Relaxed crystal structures

AgTiF6 (Pmc21), relaxed in r2SCAN+U:
{"group": "Pmc2_1", "cell": {"a": 3.959, "b": 13.458, "c": 4.737}, "sites": [["Ag", "2a", 0, 0.0873, 0], ["Ti", "2a", 0, 0.3849, 0.6557], ["F", "2b", 0.5, 0.0956, -0.0007], ["F", "2b", 0.5, 0.3961, 0.6641], ["F", "2a", 0, 0.0845, 0.493], ["F", "2a", 0, 0.2722, 0.8348], ["F", "2a", 0, 0.3347, 0.3182], ["F", "2a", 0, 0.5199, 0.4585]]}

Ag3Ti2F14 (C2/m), relaxed in r2SCAN+U:
{"group": "C2/m", "cell": {"a": 10.904, "b": 10.825, "c": 8.52, "beta": 135.71}, "sites": [["Ag", "2b", 0, 0.5, 0], ["Ag", "4e", 0.25, 0.25, 0], ["Ti", "2a", 0, 0, 0], ["Ti", "2d", 0, 0.5, 0.5], ["F", "8j", 0.0467, 0.12, 0.8949], ["F", "8j", 0.3188, 0.1331, 0.8825], ["F", "4i", 0.243, 0, 0.288], ["F", "8j", 0.4787, 0.1197, 0.3286]]}

Cu3Ti2F14 (P-1), relaxed in r2SCAN+U:
{"group": "P-1", "cell": {"a": 7.151, "b": 7.128, "c": 7.488, "alpha": 64.17, "beta": 65.55, "gamma": 88.24}, "sites": [["Cu", "1e", 0.5, 0.5, 0], ["Cu", "1d", 0.5, 0, 0], ["Cu", "1c", 0, 0.5, 0], ["Ti", "1a", 0, 0, 0], ["Ti", "1b", 0, 0, 0.5], ["F", "2i", 0.9822, 0.2802, 0.9202], ["F", "2i", 0.2829, 0.0715, 0.9065], ["F", "2i", 0.2904, 0.5199, 0.9032], ["F", "2i", 0.5853, 0.2872, 0.9103], ["F", "2i", 0.9353, 0.9379, 0.2977], ["F", "2i", -0.0002, 0.2799, 0.3323], ["F", "2i", 0.2785, 0.0356, 0.3163]]}

Ag3Ti2F14 (P-1), relaxed in r2SCAN+U:
{"group": "P-1", "cell": {"a": 8.078, "b": 8.967, "c": 7.464, "alpha": 57.3, "beta": 60.5, "gamma": 58.26}, "sites": [["Ag", "2i", 0.7383, 0.4957, 0.0328], ["Ag", "1d", 0.5, 0, 0], ["Ti", "1a", 0, 0, 0], ["Ti", "1b", 0, 0, 0.5], ["F", "1c", 0, 0.5, 0], ["F", "1e", 0.5, 0.5, 0], ["F", "2i", 0.264, -0.0184, 0.9048], ["F", "2i", 0.9176, 0.2564, 0.9372], ["F", "2i", 0.5652, 0.7152, 0.142], ["F", "2i", 0.9841, 0.9316, 0.3017], ["F", "2i", 0.2171, 0.0768, 0.2758], ["F", "2i", 0.8196, 0.2363, 0.3937]]}

Ag3Ti2F14 (P1), relaxed in r2SCAN+U:
{"group": "P1", "cell": {"a": 8.071, "b": 8.905, "c": 7.471, "alpha": 56.85, "beta": 60.18, "gamma": 58.2}, "sites": [["Ag", "1a", 0.742, 0.5, 0.02], ["Ag", "1a", 0.2684, 0.5023, 0.9562], ["Ag", "1a", 0.5051, -0.0053, -0.0074], ["Ti", "1a", 0.0037, -0.0009, -0.0091], ["Ti", "1a", 0.0027, -0.0022, 0.4918], ["F", "1a", 0.0046, 0.4955, 0.9984], ["F", "1a", 0.5077, 0.5074, -0.0245], ["F", "1a", 0.2693, 0.9796, 0.8938], ["F", "1a", 0.7388, 0.0171, 0.0886], ["F", "1a", 0.9231, 0.2577, 0.9253], ["F", "1a", 0.0857, 0.7398, 0.0568], ["F", "1a", 0.5592, 0.7075, 0.1555], ["F", "1a", 0.4419, 0.2817, 0.8463], ["F", "1a", 0.9882, 0.9289, 0.2934], ["F", "1a", 0.0179, 0.067, 0.6896], ["F", "1a", 0.2179, 0.0791, 0.2656], ["F", "1a", 0.7883, 0.9123, 0.7215], ["F", "1a", 0.8169, 0.2332, 0.3894], ["F", "1a", 0.1855, 0.7599, 0.5969]]}

TiVF8 (P4/mmm), relaxed in r2SCANh:
{"group": "P4/mmm", "cell": {"a": 3.852, "c": 8.252}, "sites": [["Ti", "1a", 0, 0, 0], ["V", "1d", 0.5, 0.5, 0.5], ["F", "2e", 0, 0.5, 0.5], ["F", "2f", 0, 0.5, 0], ["F", "2g", 0, 0, 0.2143], ["F", "2h", 0.5, 0.5, 0.2912]]}
